Relaxed surfaces of LiBO2 (Pbcm)

Miller indices refer to the conventional cell with roughly a = 6.2 Å, b = 4.3 Å, c = 5.7 Å. A slab's termination, or an adsorbate's site, needn't be the most stable one. Unless it was free, the lattice is the bulk crystal's, which may come from another functional.

A (001) slab (8 B, 8 Li and 16 O atoms), relaxed in r2SCAN with the first 16 atoms held:
32
Lattice="4.3686 0 0 0 6.0597 0 0 0 22.3312" pbc="T T F"
Li 1.967 0.765 9.787
O 0.102 1.079 9.787
B 4.057 2.332 9.787
O 2.665 2.576 9.787
O 0.481 3.484 9.787
B 1.873 3.728 9.787
O 2.287 4.98 9.787
Li 4.151 5.294 9.787
Li 0.217 0.765 12.544
O 2.082 1.079 12.544
B 2.496 2.332 12.544
O 3.888 2.576 12.544
O 1.704 3.484 12.544
B 0.312 3.728 12.544
O 4.266 4.98 12.544
Li 2.402 5.294 12.544
O 3.865 2.573 6.978
O 1.681 3.486 6.978
B 2.474 2.335 7.08
B 0.289 3.725 7.08
O 2.064 1.097 7.299
O 4.248 4.963 7.299
Li 0.191 0.771 7.378
Li 2.376 5.289 7.378
Li 1.993 0.771 14.953
O 0.12 1.097 15.032
O 2.305 4.963 15.032
Li 4.177 5.289 14.953
B 4.079 2.335 15.251
B 1.895 3.725 15.251
O 2.687 2.573 15.354
O 0.503 3.486 15.354
